Relaxed surfaces of Ir3Zn (Imm2)

Miller indices refer to the conventional cell with roughly a = 2.7 Å, b = 8.7 Å, c = 4.7 Å. A slab's termination, or an adsorbate's site, needn't be the most stable one. Unless it was free, the lattice is the bulk crystal's, which may come from another functional.

A (101) slab (21 Ir and 7 Zn atoms), relaxed in PBEsol with the first 12 atoms held:
28
Lattice="5.1251 0 0 -2.2526 4.6035 0 0 0 29.1974" pbc="T T F"
Zn 0.754 1.209 11.864
Ir 2.163 3.467 11.894
Ir 3.372 1.216 12.629
Ir -0.39 3.563 12.629
Ir 0.011 0.018 14.246
Zn 1.475 2.364 14.216
Ir 2.583 0.114 14.981
Ir -1.033 2.37 14.981
Ir 0.732 1.172 16.598
Zn 2.195 3.518 16.568
Ir 3.303 1.268 17.333
Ir -0.313 3.525 17.333
Zn 2.14 3.429 7.135
Ir 0.672 1.076 7.358
Ir 3.318 1.225 7.946
Ir -0.358 3.519 7.946
Zn 0.003 0.005 9.578
Ir 1.433 2.297 9.563
Ir 2.645 0.058 10.266
Ir -1.111 2.402 10.266
Zn 0.063 0.101 19.015
Ir 1.434 2.299 18.96
Ir 2.679 0.067 19.656
Ir -1.117 2.436 19.656
Ir 2.139 3.428 21.33
Ir 3.348 1.207 21.878
Ir -0.388 3.538 21.878
Zn 0.761 1.22 22.081

A (121) slab (21 Ir and 7 Zn atoms), relaxed in PBEsol with the first 12 atoms held:
28
Lattice="5.1251 0 0 1.4316 5.2339 0 0 0 27.1412" pbc="T T F"
Ir 1.133 2.601 11.298
Ir 1.922 5.198 11.338
Zn 2.998 0.648 11.68
Ir 3.686 3.219 11.706
Ir 4.895 1.572 13.407
Ir 5.538 4.209 13.366
Zn 2.277 2.256 13.748
Ir 2.966 4.827 13.775
Ir 3.386 0.583 15.435
Ir 4.174 3.18 15.476
Ir 0.814 1.201 15.844
Zn 1.557 3.864 15.817
Zn 0.852 2.683 7.199
Ir 3.435 2.043 7.306
Ir 4.022 4.576 7.283
Ir 5.102 0.045 7.576
Ir 1.82 1.025 9.207
Ir 2.64 3.596 9.269
Zn 5.178 4.237 9.588
Ir 4.391 1.605 9.658
Ir 2.678 2.189 17.498
Ir 3.469 4.795 17.539
Zn 4.567 0.281 17.919
Ir 5.241 2.83 17.919
Ir 2.009 3.775 19.548
Ir 1.388 1.141 19.566
Ir 4.562 4.449 19.866
Zn 3.901 1.839 20.07

A (011) slab (12 Ir and 4 Zn atoms), relaxed in PBEsol with the first 6 atoms held:
16
Lattice="2.7174 0 0 1.3587 4.9417 0 0 0 29.0739" pbc="T T F"
Ir 2.717 0.977 11.624
Ir 2.717 4.462 13.411
Ir 1.359 2.168 13.649
Zn 2.717 0.608 15.425
Ir 2.717 3.208 15.756
Ir 1.359 1.752 17.544
Zn 1.359 1.103 7.092
Ir 1.359 3.766 7.547
Ir 2.717 2.216 9.218
Ir 2.717 4.874 9.525
Zn 1.359 3.298 11.27
Ir 1.359 4.402 17.776
Zn 2.717 2.82 19.554
Ir 1.359 0.453 19.892
Ir 1.359 3.89 21.648
Ir 2.717 1.641 21.836

A (010) slab (12 Ir and 4 Zn atoms), relaxed in PBEsol with the first 8 atoms held:
16
Lattice="2.7174 0 0 0 4.6967 0 0 0 29.5812" pbc="T T F"
Ir 1.359 2.344 11.508
Zn 0 4.633 11.508
Ir 0 1.463 13.639
Ir 1.359 3.812 13.725
Zn 1.359 2.284 15.856
Ir 0 4.692 15.856
Ir 1.359 3.812 17.987
Ir 0 1.463 18.073
Zn 1.359 2.429 6.992
Ir 0 0.144 7.218
Ir 1.359 3.807 9.271
Ir 0 1.492 9.391
Ir 1.359 2.311 20.199
Zn 0 4.595 20.197
Ir 0 1.387 22.281
Ir 1.359 3.742 22.37

A (001) slab (21 Ir and 7 Zn atoms), relaxed in PBEsol with the first 12 atoms held:
28
Lattice="2.7174 0 0 0 8.6961 0 0 0 29.2909" pbc="T T F"
Ir 0 2.217 11.857
Ir 0 6.479 11.857
Zn 1.359 0 12.678
Ir 1.359 4.348 12.737
Ir 1.359 2.131 14.205
Ir 1.359 6.565 14.205
Zn 0 4.348 15.026
Ir 0 0 15.086
Ir 0 2.217 16.553
Ir 0 6.479 16.553
Zn 1.359 0 17.374
Ir 1.359 4.348 17.434
Zn 1.359 0 7.058
Ir 0 2.208 7.328
Ir 0 6.489 7.328
Ir 1.359 4.348 7.93
Ir 1.359 2.08 9.531
Ir 1.359 6.616 9.531
Zn 0 4.348 10.258
Ir 0 0 10.388
Ir 1.359 2.144 18.92
Ir 1.359 6.552 18.92
Ir 0 0 19.69
Zn 0 4.348 19.667
Ir 0 2.205 21.257
Ir 0 6.491 21.257
Zn 1.359 0 21.942
Ir 1.359 4.348 21.888

A (111) slab (30 Ir and 10 Zn atoms), relaxed in PBEsol with the first 16 atoms held:
40
Lattice="5.4262 0 0 1.3609 9.0086 0 0 0 24.7192" pbc="T T F"
Ir 2.726 1.228 10.595
Zn 5.49 1.22 10.566
Ir 4.168 3.477 10.748
Ir 1.455 3.56 10.725
Ir 1.373 6.039 11.73
Zn 4.138 6.031 11.701
Ir 2.816 8.288 11.883
Ir 5.529 8.371 11.86
Zn 1.425 1.834 12.836
Ir 4.086 1.842 12.865
Ir 5.529 4.091 13.018
Ir 2.816 4.174 12.996
Zn 5.499 6.645 13.972
Ir 2.734 6.653 14
Ir 1.464 8.985 14.131
Ir 4.177 8.902 14.153
Zn 1.38 4.732 7.098
Ir 4.03 4.896 7.367
Ir 5.574 7.026 7.452
Ir 2.714 7.097 7.451
Zn 4.091 0.662 8.014
Ir 1.346 0.672 8.331
Ir 2.806 2.917 8.48
Ir 5.516 2.918 8.489
Zn 2.728 5.45 9.503
Ir 5.421 5.464 9.511
Ir 1.446 7.721 9.62
Ir 4.173 7.827 9.572
Zn 2.821 2.433 15.108
Ir 5.444 2.442 15.128
Ir 1.49 4.686 15.247
Ir 4.197 4.802 15.22
Ir 4.162 0.466 16.341
Ir 4.075 7.273 16.326
Ir 1.443 0.544 16.355
Zn 1.45 7.368 16.949
Ir 1.453 3.021 17.273
Ir 2.872 5.189 17.405
Ir 5.513 5.226 17.399
Zn 4.162 2.874 17.481

A (141) slab (21 Ir and 7 Zn atoms), relaxed in PBEsol with the first 12 atoms held:
28
Lattice="5.4262 0 0 0.0087 6.4058 0 0 0 25.0283" pbc="T T F"
Ir 3.98 0.908 10.353
Ir 1.266 0.967 10.416
Ir 2.709 2.953 11.482
Zn 5.371 2.975 11.462
Ir 2.627 5.587 11.95
Ir 5.34 5.645 12.013
Ir 1.348 1.226 13.079
Zn 4.01 1.248 13.058
Ir 1.266 3.86 13.546
Ir 3.98 3.918 13.609
Zn 2.658 5.926 14.655
Ir 5.422 5.904 14.675
Ir 1.27 4.404 7.402
Ir 3.94 4.418 7.396
Zn 2.656 0.206 8.021
Ir 5.399 0.005 8.328
Ir 5.354 2.584 8.663
Ir 2.608 2.708 8.833
Zn 1.313 4.729 9.917
Ir 4.074 4.678 9.904
Ir 5.343 2.141 15.117
Ir 2.603 2.235 15.197
Ir 4.056 4.207 16.293
Zn 1.307 4.364 16.529
Ir 3.996 0.418 16.699
Ir 1.305 0.548 16.715
Ir 2.767 2.471 17.726
Zn 5.41 2.455 17.828

A (071) slab (27 Ir and 9 Zn atoms), relaxed in PBEsol with the first 12 atoms held:
36
Lattice="2.7174 0 0 1.3587 17.0037 0 0 0 24.5619" pbc="T T F"
Ir 2.717 13.617 10.763
Ir 2.717 5.388 10.88
Zn 1.359 15.83 11.348
Ir 1.359 7.68 11.397
Ir 1.359 1.154 11.964
Ir 2.717 9.929 12.081
Zn 2.717 3.367 12.549
Ir 1.359 12.221 12.598
Ir 1.359 5.695 13.165
Ir 2.717 14.469 13.282
Zn 2.717 7.907 13.75
Ir 1.359 16.761 13.799
Ir 2.717 0.285 7.314
Ir 1.359 9.053 7.317
Zn 1.359 2.487 7.529
Ir 2.717 11.169 7.952
Ir 2.717 4.595 8.425
Ir 1.359 13.363 8.545
Zn 1.359 6.807 8.658
Ir 2.717 15.635 8.812
Ir 2.717 9.007 9.557
Ir 2.717 0.867 9.731
Ir 1.359 3.113 10.165
Zn 1.359 11.263 10.181
Ir 1.359 10.173 14.341
Ir 1.359 1.963 14.475
Zn 2.717 12.397 14.847
Ir 2.717 4.291 14.983
Ir 1.359 14.802 15.627
Ir 1.359 6.538 15.718
Ir 2.717 8.771 16.166
Zn 2.717 16.978 16.274
Ir 2.717 2.292 16.708
Ir 1.359 11.047 16.764
Ir 2.717 13.233 17.197
Zn 1.359 4.418 17.289
